Relaxed structures from a DFT study of the etch step (*Si)SiH(OH)2 + HF(g) + H2O(g) → *SiH + H2O(g) + SiHF(OH)2(g) (HF breaking the last Si-Si back bond, with H2O as the proton's relay) on Si(111), with one H on each top Si atom

They can include metastable forms and reference structures, such as a clean host or a free molecule. Learned potentials proposed many of the starting structures, and made any amorphous part.

A slab (1 F, 23 H, 3 O and 55 Si atoms), relaxed in r2SCAN+rVV10 with the first 27 atoms held:
82
Lattice="11.531 0 0 -5.7655 9.9861 0 0 0 27.5" pbc="T T F"
H 1.922 1.11 6
H 5.765 1.11 6
H 9.609 1.11 6
H 0 4.438 6
H 3.844 4.438 6
H 7.687 4.438 6
H -1.922 7.767 6
H 1.922 7.767 6
H 5.766 7.767 6
Si 1.922 1.11 7.496
Si 5.765 1.11 7.496
Si 9.609 1.11 7.496
Si 0 4.438 7.496
Si 3.844 4.438 7.496
Si 7.687 4.438 7.496
Si -1.922 7.767 7.496
Si 1.922 7.767 7.496
Si 5.766 7.767 7.496
Si 0 0 8.28
Si 3.844 0 8.28
Si 7.687 0 8.28
Si -1.922 3.329 8.28
Si 1.922 3.329 8.28
Si 5.766 3.329 8.28
Si -3.844 6.657 8.28
Si 0 6.657 8.28
Si 3.844 6.657 8.28
Si 0 0.003 10.631
Si -1.917 3.328 10.63
Si 1.921 3.329 10.632
Si 5.767 3.33 10.629
Si 0 6.654 10.629
Si 3.842 6.657 10.63
Si 7.685 6.657 10.626
Si -1.921 9.985 10.628
Si 1.923 9.985 10.629
Si 0.003 2.219 11.43
Si 3.846 2.218 11.412
Si 7.691 2.219 11.411
Si -1.925 5.548 11.411
Si 1.922 5.547 11.422
Si 5.765 5.548 11.416
Si -3.844 8.875 11.41
Si 0.001 8.874 11.412
Si 3.845 8.876 11.417
Si 0.004 2.223 13.788
Si 3.839 2.223 13.763
Si 7.701 2.221 13.761
Si -1.925 5.548 13.759
Si 1.921 5.546 13.776
Si 5.756 5.545 13.766
Si -3.844 8.873 13.758
Si 0.002 8.86 13.764
Si 3.845 8.878 13.769
Si 1.928 1.1 14.532
Si 5.773 1.104 14.491
Si 9.614 1.107 14.542
Si -0.008 4.447 14.537
Si 7.683 4.44 14.525
Si -1.926 7.764 14.528
Si 1.929 7.765 14.538
Si 5.767 7.766 14.528
Si 3.84 4.435 14.557
H 1.958 1.073 16.024
H 5.798 1.087 15.997
H 9.598 1.106 16.036
H 7.678 4.429 16.023
H -0.045 4.479 16.026
H -1.925 7.766 16.023
H 1.927 7.77 16.033
H 5.773 7.778 16.023
H 4.976 2.455 16.901
Si 3.881 4.467 16.922
H 4.794 5.529 17.406
O 4.409 2.982 17.479
H 1.723 4.129 17.566
O 2.455 4.769 17.63
F 0.687 2.716 17.763
H 1.37 2.16 18.198
H 3.316 1.97 18.378
O 2.562 1.465 18.759
H 2.637 1.55 19.713

A slab (1 F, 23 H, 3 O and 55 Si atoms), relaxed in r2SCAN+rVV10 with the first 27 atoms held:
82
Lattice="11.531 0 0 -5.7655 9.9861 0 0 0 27.5" pbc="T T F"
H 1.922 1.11 6
H 5.765 1.11 6
H 9.609 1.11 6
H 0 4.438 6
H 3.844 4.438 6
H 7.687 4.438 6
H -1.922 7.767 6
H 1.922 7.767 6
H 5.766 7.767 6
Si 1.922 1.11 7.496
Si 5.765 1.11 7.496
Si 9.609 1.11 7.496
Si 0 4.438 7.496
Si 3.844 4.438 7.496
Si 7.687 4.438 7.496
Si -1.922 7.767 7.496
Si 1.922 7.767 7.496
Si 5.766 7.767 7.496
Si 0 0 8.28
Si 3.844 0 8.28
Si 7.687 0 8.28
Si -1.922 3.329 8.28
Si 1.922 3.329 8.28
Si 5.766 3.329 8.28
Si -3.844 6.657 8.28
Si 0 6.657 8.28
Si 3.844 6.657 8.28
Si 0 0 10.63
Si 3.844 -0.001 10.628
Si 7.688 -0.001 10.63
Si -1.921 3.328 10.63
Si 1.923 3.33 10.631
Si 5.766 3.33 10.63
Si 0.001 6.656 10.627
Si 3.844 6.655 10.631
Si 7.685 6.656 10.625
Si 0.002 2.218 11.422
Si 3.846 2.218 11.415
Si 7.688 2.219 11.417
Si -1.924 5.549 11.407
Si 1.92 5.548 11.42
Si 5.767 5.548 11.421
Si -3.843 8.874 11.409
Si 0.001 8.874 11.413
Si 3.845 8.875 11.418
Si 0.007 2.225 13.778
Si 3.845 2.233 13.767
Si 7.688 2.227 13.771
Si -1.924 5.547 13.753
Si 1.927 5.541 13.771
Si 5.762 5.541 13.773
Si -3.842 8.869 13.757
Si 0.001 8.866 13.763
Si 3.846 8.867 13.771
Si 1.932 1.1 14.519
Si 5.766 1.103 14.51
Si 9.611 1.105 14.516
Si -0.006 4.449 14.531
Si 7.691 4.445 14.538
Si -1.922 7.761 14.528
Si 1.923 7.761 14.535
Si 5.772 7.763 14.533
Si 3.845 4.443 14.564
H 1.953 1.063 16.015
H 5.771 1.078 16.013
H 9.596 1.1 16.019
H 7.711 4.443 16.032
H -0.051 4.47 16.022
H -1.924 7.759 16.022
H 1.919 7.767 16.03
H 5.777 7.776 16.028
Si 3.819 4.401 16.916
H 5.255 2.662 17.104
H -0.563 1.934 17.269
O 2.378 3.753 17.357
H 0.93 2.265 17.489
O 5.092 3.536 17.469
H 3.972 5.752 17.506
O 0.075 2.192 17.944
H 1.773 4.272 17.92
H -0.003 3.637 18.485
F 0.224 4.55 18.724

A slab (1 F, 23 H, 3 O and 55 Si atoms), relaxed in r2SCAN+rVV10 with the first 27 atoms held:
82
Lattice="11.531 0 0 -5.7655 9.9861 0 0 0 27.5" pbc="T T F"
H 1.922 1.11 6
H 5.765 1.11 6
H 9.609 1.11 6
H 0 4.438 6
H 3.844 4.438 6
H 7.687 4.438 6
H -1.922 7.767 6
H 1.922 7.767 6
H 5.766 7.767 6
Si 1.922 1.11 7.496
Si 5.765 1.11 7.496
Si 9.609 1.11 7.496
Si 0 4.438 7.496
Si 3.844 4.438 7.496
Si 7.687 4.438 7.496
Si -1.922 7.767 7.496
Si 1.922 7.767 7.496
Si 5.766 7.767 7.496
Si 0 0 8.28
Si 3.844 0 8.28
Si 7.687 0 8.28
Si -1.922 3.329 8.28
Si 1.922 3.329 8.28
Si 5.766 3.329 8.28
Si -3.844 6.657 8.28
Si 0 6.657 8.28
Si 3.844 6.657 8.28
Si -0.001 0.005 10.631
Si 3.843 0.001 10.626
Si 7.689 0.002 10.63
Si -1.918 3.326 10.633
Si 1.92 3.326 10.632
Si 5.766 3.329 10.63
Si 0 6.657 10.628
Si 3.847 6.658 10.629
Si 7.686 6.653 10.626
Si 0.002 2.22 11.439
Si 3.845 2.218 11.414
Si 7.688 2.22 11.42
Si -1.922 5.547 11.412
Si 1.925 5.549 11.408
Si 5.766 5.547 11.421
Si -3.844 8.872 11.402
Si 0 8.877 11.41
Si 3.846 8.877 11.417
Si -3.846 8.869 13.746
Si 0.002 2.22 13.802
Si 3.843 2.22 13.764
Si 7.691 2.219 13.772
Si -1.924 5.547 13.762
Si 1.928 5.542 13.756
Si 5.759 5.543 13.774
Si -0.008 8.882 13.761
Si 3.852 8.884 13.77
Si 1.931 1.092 14.521
Si 5.766 1.113 14.529
Si 7.688 4.438 14.535
Si 0.003 4.452 14.532
Si -1.926 7.766 14.52
Si 1.921 7.769 14.5
Si 5.77 7.764 14.532
Si 9.607 1.11 14.553
Si 3.84 4.43 14.555
H 1.965 1.037 16.012
H 5.76 1.105 16.026
H 9.586 1.092 16.045
H 7.701 4.44 16.029
H 0.01 4.511 16.025
H -1.931 7.773 16.017
H 1.896 7.783 16.004
H 5.785 7.781 16.027
Si 3.845 4.46 16.911
H 2.994 6.561 16.995
H 1.825 3.396 17.268
O 3.622 5.99 17.448
F 0.168 2.427 17.51
O 2.762 3.38 17.522
H 5.137 4.017 17.475
H 0.692 1.83 18.071
H 2.099 0.303 18.545
H 2.518 1.791 18.572
O 1.833 1.167 18.872

A slab (1 F, 23 H, 3 O and 55 Si atoms), relaxed in r2SCAN+rVV10 with the first 27 atoms held:
82
Lattice="11.531 0 0 -5.7655 9.9861 0 0 0 27.5" pbc="T T F"
H 1.922 1.11 6
H 5.765 1.11 6
H 9.609 1.11 6
H 0 4.438 6
H 3.844 4.438 6
H 7.687 4.438 6
H -1.922 7.767 6
H 1.922 7.767 6
H 5.766 7.767 6
Si 1.922 1.11 7.496
Si 5.765 1.11 7.496
Si 9.609 1.11 7.496
Si 0 4.438 7.496
Si 3.844 4.438 7.496
Si 7.687 4.438 7.496
Si -1.922 7.767 7.496
Si 1.922 7.767 7.496
Si 5.766 7.767 7.496
Si 0 0 8.28
Si 3.844 0 8.28
Si 7.687 0 8.28
Si -1.922 3.329 8.28
Si 1.922 3.329 8.28
Si 5.766 3.329 8.28
Si -3.844 6.657 8.28
Si 0 6.657 8.28
Si 3.844 6.657 8.28
Si -0.001 0.004 10.631
Si 3.845 -0.001 10.628
Si 7.689 -0.001 10.629
Si -1.917 3.328 10.63
Si 1.921 3.33 10.632
Si 5.767 3.33 10.629
Si 0.001 6.655 10.629
Si 3.842 6.657 10.63
Si 7.684 6.657 10.626
Si 0.003 2.22 11.432
Si 3.846 2.219 11.412
Si 7.691 2.22 11.412
Si -1.926 5.549 11.41
Si 1.922 5.548 11.423
Si 5.764 5.549 11.416
Si -3.844 8.876 11.408
Si 0.002 8.874 11.413
Si 3.845 8.876 11.418
Si 0.003 2.225 13.791
Si 3.841 2.226 13.762
Si 7.701 2.222 13.762
Si -1.925 5.548 13.758
Si 1.923 5.545 13.777
Si 5.755 5.544 13.767
Si -3.844 8.874 13.756
Si 0.004 8.862 13.764
Si 3.844 8.879 13.769
Si 1.929 1.101 14.528
Si 5.773 1.106 14.492
Si 9.614 1.107 14.544
Si -0.007 4.449 14.539
Si 7.683 4.441 14.526
Si -1.926 7.765 14.524
Si 1.929 7.764 14.54
Si 5.767 7.766 14.526
Si 3.84 4.436 14.561
H 1.963 1.075 16.023
H 5.795 1.09 15.998
H 9.597 1.104 16.038
H 7.679 4.432 16.023
H -0.051 4.485 16.027
H -1.928 7.77 16.021
H 1.927 7.771 16.034
H 5.777 7.78 16.021
H 4.963 2.462 16.919
Si 3.862 4.464 16.929
H 4.776 5.524 17.415
O 4.376 2.977 17.486
H 1.698 4.134 17.559
O 2.426 4.78 17.604
F 0.676 2.72 17.742
H 1.341 2.187 18.232
H 3.28 1.969 18.462
H 2.589 0.602 18.736
O 2.509 1.546 18.896

A molecule (1 F, 3 H, 2 O and 1 Si atoms), relaxed in r2SCAN+rVV10:
7
pbc="F F F"
Si -0.283 0.248 0.097
H -1.404 1.068 -0.372
O -0.069 -1.134 -0.735
H -0.62 -1.89 -0.528
O 1.058 1.14 -0.038
H 1.908 0.698 -0.035
F -0.59 -0.13 1.611
